Relaxed structures: Im-3m Na(100) on Pmmn Cu3Ge(021)

5 cells of Na(100) on 2 of Cu3Ge(021), with [001] along [100]; the film is strained by −0.2% and −0.6% in the plane and +1.0% along its normal. The learned potential PET-MAD placed the film on the substrate, for up to three pairs of terminations. DFT then relaxed up to 6 Å on each side of the interface, with the rest of the substrate held and the rest of the film rigid, and the same atoms of each slab alone.

The interface (72 Cu, 24 Ge and 30 Na atoms), relaxed in r2SCAN+rVV10:
126
Lattice="4.1576 0 0 0 20.8737 0 0 0 38.4" pbc="T T F"
Ge 4.155 8.484 7.189
Ge 4.155 18.921 7.189
Cu 4.156 5.918 7.343
Cu 4.156 16.354 7.343
Cu 4.157 0.625 7.38
Cu 4.154 3.248 7.37
Cu 4.157 11.062 7.38
Cu 4.154 13.685 7.37
Ge 2.078 1.909 7.731
Ge 2.078 12.346 7.731
Cu 2.077 4.596 7.895
Cu 2.077 7.22 7.884
Cu 2.079 9.759 7.893
Cu 2.077 15.033 7.895
Cu 2.077 17.657 7.884
Cu 2.079 20.196 7.893
Ge 0 4.612 9.44
Ge 0 15.049 9.44
Cu 4.156 1.937 9.524
Cu 0 7.214 9.506
Cu 0 9.744 9.489
Cu 4.156 12.374 9.524
Cu 0 17.651 9.506
Cu 0 20.181 9.489
Cu 2.076 0.682 10.125
Cu 2.076 3.246 10.109
Cu 2.076 11.119 10.125
Cu 2.076 13.683 10.109
Cu 2.079 5.878 10.158
Ge 2.08 8.461 10.182
Cu 2.079 16.314 10.158
Ge 2.08 18.898 10.182
Ge 0 0.668 11.673
Cu 4.157 3.264 11.69
Cu 0 5.862 11.679
Cu 0 8.475 11.719
Ge 0 11.105 11.673
Cu 4.157 13.701 11.69
Cu 0 16.299 11.679
Cu 0 18.912 11.719
Cu 2.079 1.967 12.376
Ge 2.079 4.539 12.404
Cu 2.079 7.192 12.387
Cu 2.079 9.794 12.383
Cu 2.079 12.403 12.376
Ge 2.079 14.976 12.404
Cu 2.079 17.628 12.387
Cu 2.079 20.231 12.383
Cu 0 1.948 13.9
Cu 0 4.551 13.896
Ge 0 7.203 13.879
Cu 0 9.776 13.908
Cu 0 12.385 13.9
Cu 0 14.988 13.896
Ge 0 17.64 13.879
Cu 0 20.213 13.908
Ge 2.077 0.649 14.643
Cu 2.079 3.28 14.618
Cu 2.079 8.479 14.604
Cu 2.079 13.708 14.615
Cu 2.079 16.298 14.646
Cu 2.078 18.911 14.608
Cu 2.079 5.859 14.656
Ge 2.078 11.078 14.666
Cu 4.154 0.6 16.145
Ge 0 3.309 16.135
Ge 0 13.717 16.122
Cu 0.001 5.829 16.185
Cu 0 8.479 16.18
Cu 0 11.02 16.186
Cu 0 16.293 16.17
Cu 4.155 18.904 16.211
Cu 2.079 9.773 16.85
Cu 2.074 20.241 16.814
Cu 2.077 1.98 16.871
Cu 2.08 4.527 16.924
Ge 2.079 7.122 16.891
Cu 2.078 12.414 16.894
Cu 2.08 14.964 16.884
Ge 2.078 17.544 16.907
Cu 4.157 1.989 18.305
Cu 4.157 12.396 18.344
Cu 4.156 7.131 18.357
Cu 0.001 14.925 18.373
Cu 0.001 17.515 18.473
Ge 0 20.309 18.483
Cu 4.157 4.544 18.571
Ge 4.155 9.792 18.625
Cu 2.079 0.667 19.036
Cu 2.077 11.075 19.021
Cu 2.079 18.924 18.988
Cu 2.077 5.861 19.094
Cu 2.076 8.449 19.083
Cu 2.079 16.27 19.077
Ge 2.078 3.248 19.265
Ge 2.079 13.67 19.341
Na 0 1.887 21.038
Na 4.155 6.888 21.02
Na 4.151 11.915 21.04
Na 0.001 15.453 21.078
Na 4.15 18.941 21.084
Na 2.076 9.377 21.987
Na 2.079 4.467 22.135
Na 2.08 0.273 23.12
Na 2.08 13.399 23.166
Na 2.073 17.26 23.26
Na 0.014 6.876 24.698
Na 0.006 2.787 24.881
Na 0.006 10.885 24.856
Na 0.007 15.215 25.249
Na 0.007 19.353 25.231
Na 2.088 0.588 27.175
Na 2.088 4.763 27.175
Na 2.088 8.937 27.175
Na 2.088 13.112 27.175
Na 2.088 17.287 27.175
Na 0 2.665 29.273
Na 0 6.84 29.273
Na 0 11.014 29.273
Na 0 15.189 29.273
Na 0 19.364 29.273
Na 2.08 0.581 31.401
Na 2.08 4.756 31.401
Na 2.08 8.931 31.401
Na 2.08 13.106 31.401
Na 2.08 17.28 31.401

The slab of Pmmn Cu3Ge(021) alone (72 Cu and 24 Ge atoms), relaxed in r2SCAN+rVV10:
96
Lattice="4.1576 0 0 0 20.8737 0 0 0 25.6" pbc="T T F"
Ge 4.155 8.484 6.847
Ge 4.155 18.921 6.847
Cu 4.157 0.625 7.037
Cu 4.154 3.248 7.027
Cu 4.156 5.918 7
Cu 4.157 11.062 7.037
Cu 4.154 13.685 7.027
Cu 4.156 16.354 7
Ge 2.078 1.909 7.388
Ge 2.078 12.346 7.388
Cu 2.077 7.22 7.542
Cu 2.077 17.657 7.542
Cu 2.077 4.596 7.553
Cu 2.079 9.759 7.55
Cu 2.077 15.033 7.553
Cu 2.079 20.196 7.55
Ge 0 4.612 9.097
Cu 0 9.744 9.146
Ge 0 15.049 9.097
Cu 0 20.181 9.146
Cu 4.156 1.937 9.181
Cu 0 7.214 9.164
Cu 4.156 12.374 9.181
Cu 0 17.651 9.164
Cu 2.076 0.682 9.783
Cu 2.076 3.246 9.767
Cu 2.079 5.878 9.815
Ge 2.08 8.461 9.84
Cu 2.076 11.119 9.783
Cu 2.076 13.683 9.767
Cu 2.079 16.314 9.815
Ge 2.08 18.898 9.84
Ge 0 0.668 11.33
Cu 4.157 3.264 11.347
Cu 0 5.862 11.336
Ge 0 11.105 11.33
Cu 4.157 13.701 11.347
Cu 0 16.299 11.336
Cu 0 8.475 11.376
Cu 0 18.912 11.376
Cu 2.079 1.967 12.033
Cu 2.079 7.192 12.044
Cu 2.079 9.794 12.041
Cu 2.079 12.403 12.033
Cu 2.079 17.628 12.044
Cu 2.079 20.231 12.041
Ge 2.079 4.539 12.062
Ge 2.079 14.976 12.062
Ge 0 7.203 13.537
Ge 0 17.64 13.537
Cu 0 1.948 13.558
Cu 0 4.551 13.554
Cu 0 9.776 13.565
Cu 0 12.385 13.558
Cu 0 14.988 13.554
Cu 0 20.213 13.565
Cu 2.079 3.271 14.228
Cu 2.079 8.48 14.231
Cu 2.079 13.708 14.228
Cu 2.079 18.917 14.231
Ge 2.078 0.644 14.306
Cu 2.078 5.865 14.293
Ge 2.078 11.08 14.306
Cu 2.078 16.302 14.293
Cu 4.157 0.609 15.838
Ge 4.156 3.27 15.818
Cu 4.156 5.86 15.806
Cu 0 8.498 15.832
Cu 0 11.046 15.838
Ge 4.156 13.707 15.819
Cu 4.156 16.297 15.806
Cu 0 18.935 15.832
Cu 2.077 1.989 16.514
Cu 2.077 4.532 16.46
Ge 2.077 7.129 16.54
Cu 2.079 9.783 16.453
Cu 2.077 12.426 16.514
Cu 2.077 14.969 16.46
Ge 2.077 17.566 16.54
Cu 2.078 20.22 16.453
Cu 4.154 1.965 18.115
Cu 4.155 4.541 18.06
Cu 4.154 7.15 18.071
Cu 4.154 12.402 18.115
Cu 4.154 14.978 18.06
Cu 4.154 17.587 18.071
Ge 4.154 9.816 18.237
Ge 4.154 20.252 18.237
Cu 2.075 0.665 18.596
Cu 2.075 5.824 18.641
Cu 2.074 8.48 18.608
Cu 2.075 11.102 18.596
Cu 2.075 16.261 18.641
Cu 2.075 18.917 18.608
Ge 2.076 3.278 18.796
Ge 2.075 13.715 18.796

The strained slab of Im-3m Na(100) alone (30 Na atoms), relaxed in r2SCAN+rVV10:
30
Lattice="4.1576 0 0 0 20.8737 0 0 0 24" pbc="T T F"
Na 0.014 2.702 6.719
Na 0.008 6.875 6.724
Na 0.024 11.043 6.712
Na 0.002 15.227 6.705
Na 0.018 19.387 6.719
Na 2.092 0.608 8.888
Na 2.091 4.784 8.895
Na 2.097 8.966 8.893
Na 2.09 13.134 8.873
Na 2.088 17.298 8.892
Na 0.012 2.69 10.971
Na 0.015 6.87 10.973
Na 0.014 11.049 10.97
Na 0.008 15.212 10.972
Na 0.014 19.395 10.97
Na 2.092 0.61 13.07
Na 2.092 4.785 13.07
Na 2.092 8.959 13.07
Na 2.092 13.134 13.07
Na 2.092 17.309 13.07
Na 0.004 2.687 15.168
Na 0.004 6.862 15.168
Na 0.004 11.036 15.168
Na 0.004 15.211 15.168
Na 0.004 19.386 15.168
Na 2.084 0.603 17.295
Na 2.084 4.778 17.295
Na 2.084 8.953 17.295
Na 2.084 13.127 17.295
Na 2.084 17.302 17.295
